Relaxed surfaces of Nb3P (I-4)

Miller indices refer to the conventional cell with roughly a = 10.2 Å, c = 5.1 Å. A slab's termination, or an adsorbate's site, needn't be the most stable one. Unless it was free, the lattice is the bulk crystal's, which may come from another functional.

A (110) slab (24 Nb and 8 P atoms), relaxed in r2SCAN:
32
Lattice="5.0726 0 0 2.5363 7.209 0 0 0 27.8378" pbc="T T F"
Nb 5.082 3.332 7.604
P 3.768 5.474 7.815
Nb 6.326 5.96 7.772
Nb 1.393 0.823 8.052
P 3.891 1.252 8.317
Nb 2.497 3.445 8.908
Nb 2.536 6.418 10.059
Nb 5.056 4.89 10.178
Nb 5.114 2.224 10.418
Nb 2.559 0.663 10.497
Nb 2.479 3.684 11.632
P 3.855 5.912 12.191
P 3.716 1.705 12.637
Nb 6.385 6.292 12.775
Nb 1.2 1.139 13.03
Nb 5.016 3.806 13.236
Nb 2.479 3.403 14.602
Nb 3.736 6.07 14.808
Nb 3.849 0.917 15.063
P 6.253 5.504 15.2
P 1.319 1.297 15.647
Nb 5.015 3.525 16.205
Nb 5.095 6.546 17.34
Nb 2.578 4.985 17.419
Nb 2.52 2.319 17.66
Nb 5.072 0.791 17.779
Nb 5.033 3.764 18.93
P 6.427 5.957 19.521
Nb 3.929 6.386 19.785
P 1.232 1.735 20.023
Nb 3.79 1.249 20.065
Nb 2.545 3.877 20.233

A (100) slab (36 Nb and 12 P atoms), relaxed in r2SCAN with the first 19 atoms held:
48
Lattice="5.0726 0 0 0 10.1951 0 0 0 29.6306" pbc="T T F"
Nb 1.195 0.17 12.046
Nb 2.571 5.955 12.488
Nb 5.038 4.094 12.633
P 1.347 8.079 13.186
Nb 3.878 8.75 13.321
Nb 3.878 1.445 13.661
P 1.347 2.116 13.795
Nb 5.038 6.101 14.348
Nb 2.571 4.24 14.494
Nb 1.195 10.025 14.936
Nb 2.499 7.311 15.413
P 3.726 9.89 15.607
Nb 0.037 3.175 15.704
Nb 2.573 1.922 16.375
P 1.19 5.402 16.472
Nb 5.036 7.981 16.666
Nb 3.731 5.267 17.143
Nb 0.034 0.857 17.585
Nb 2.502 9.192 17.731
Nb 0.191 1.079 7.699
Nb 2.61 9.105 7.776
P 3.752 3.077 8.103
Nb 1.225 3.568 8.264
P 3.991 7.174 8.71
Nb 1.449 6.598 8.826
Nb 2.586 0.966 9.214
Nb 0.055 9.381 9.376
Nb 3.71 4.942 9.798
Nb 0.001 2.249 10.319
P 1.149 4.758 10.502
Nb 2.603 8.253 10.651
Nb 0.041 7.032 11.298
P 3.744 0.325 11.383
Nb 2.519 2.911 11.576
P 3.876 3.001 18.252
Nb 1.337 3.656 18.382
Nb 1.313 6.513 18.801
P 3.859 7.218 18.889
Nb 2.533 1 19.438
Nb 0.063 9.339 19.605
Nb 3.614 4.917 20.066
Nb 5.045 2.211 20.417
Nb 2.566 8.39 20.717
P 1.059 4.679 20.776
Nb 0.205 7.064 21.208
Nb 2.451 2.653 21.54
P 3.795 0.343 21.641
Nb 1.283 0.278 22.052

A (310) slab (48 Nb and 16 P atoms), relaxed in r2SCAN with the first 24 atoms held:
64
Lattice="5.0726 0 0 2.5363 16.1198 0 0 0 27.3143" pbc="T T F"
Nb 3.878 1.317 11.352
Nb 5.036 12.776 11.645
P 1.347 1.911 11.692
Nb 2.571 5.967 11.665
P 3.726 10.63 12.047
Nb 3.731 15.502 12.051
Nb 6.268 10.29 12.64
P 6.262 15.162 12.645
Nb 2.571 3.705 13.026
P 1.347 7.761 13
Nb 2.499 13.016 13.046
Nb 3.878 8.354 13.34
Nb 5.038 5.517 13.476
Nb 5.11 2.312 13.838
Nb 2.573 0.911 14.078
Nb 5.038 13.827 14.439
Nb 3.878 10.989 14.576
Nb 2.499 6.328 14.869
P 6.419 11.583 14.916
Nb 2.571 15.638 14.889
P 1.19 4.182 15.271
Nb 6.268 9.054 15.275
Nb 3.731 3.842 15.864
P 3.726 8.714 15.869
Nb 5.125 14.973 7.685
Nb 2.548 13.602 7.787
Nb 2.495 10.506 8.127
Nb 1.374 7.831 8.379
P 3.916 8.312 8.374
Nb 5.17 12.442 8.58
Nb 5.01 3.161 8.719
P 3.608 1.046 8.769
Nb 3.778 5.845 8.981
P 1.229 5.419 9.216
Nb 1.107 0.621 9.396
Nb 5.118 10.157 9.761
P 3.852 14.213 9.826
Nb 2.538 3.349 9.878
Nb 6.391 14.848 10.075
Nb 2.531 11.931 10.243
Nb 2.601 8.731 10.626
Nb 5.122 7.292 10.855
Nb 5.074 4.199 11.215
P 3.898 1.32 16.187
Nb 5.024 6.551 16.256
Nb 2.545 13.399 16.277
Nb 1.372 1.95 16.527
Nb 5.075 15.164 16.697
Nb 5.11 12.068 17.06
Nb 2.582 10.633 17.283
Nb 2.508 7.413 17.7
Nb 1.178 4.487 17.897
Nb 2.552 16.014 18.02
P 3.702 5.116 18.096
Nb 5.059 9.203 18.117
Nb 3.686 2.536 18.404
P 6.301 13.949 18.694
Nb 3.78 13.525 18.945
P 1.107 2.194 19.091
Nb 2.478 0.069 19.208
Nb 5.15 6.914 19.159
P 3.926 11.086 19.54
Nb 6.459 11.541 19.54
Nb 2.551 8.925 19.711

A (101) slab (36 Nb and 12 P atoms), relaxed in r2SCAN with the first 18 atoms held:
48
Lattice="7.6422 0 0 0.8418 7.5957 0 0 0 28.3297" pbc="T T F"
Nb 5.494 3.573 11.857
Nb 7.236 6.251 11.931
Nb 4.424 6.541 12.525
P 5.581 0.994 12.575
P 2.009 5.801 12.847
Nb 0.654 3.557 12.887
Nb 0.454 0.634 13.219
Nb 3.291 1.796 13.36
P 6.039 4.998 13.899
Nb 3.486 4.272 14.254
Nb 6.171 2.554 14.599
Nb 6.12 7.419 14.901
Nb 0.632 5.468 15.053
Nb 3.193 7.121 15.094
Nb 1.329 2.536 15.634
P 7.614 0.384 15.784
Nb 3.811 2.065 16.398
Nb 5.553 4.744 16.473
Nb 0.479 0.155 7.675
P 7.245 2.442 8.024
Nb 5.256 0.671 8.218
P 3.729 7.345 8.268
Nb 2.459 5.123 8.486
Nb 2.059 2.139 8.795
Nb 5.001 3.323 8.921
P 7.59 6.434 9.22
Nb 5.118 5.747 9.719
Nb 7.853 4.068 9.955
Nb 6.971 1.342 10.383
Nb 2.279 6.938 10.473
Nb 4.046 1.034 10.565
Nb 2.973 4.044 11.076
P 1.657 1.88 11.29
Nb 2.755 5.004 17.077
P 4.778 7.125 17.09
P 7.991 4.264 17.353
Nb 6.62 2.016 17.491
Nb 1.631 0.32 17.836
Nb 7.296 6.694 17.79
P 4.448 3.433 18.472
Nb 1.825 2.89 18.891
Nb 4.371 0.982 19.22
Nb 4.377 5.862 19.25
Nb 6.699 4.008 19.519
Nb 1.396 5.767 19.633
Nb 7.37 0.952 20.05
P 6.627 6.487 20.304
Nb 2.133 0.541 20.605
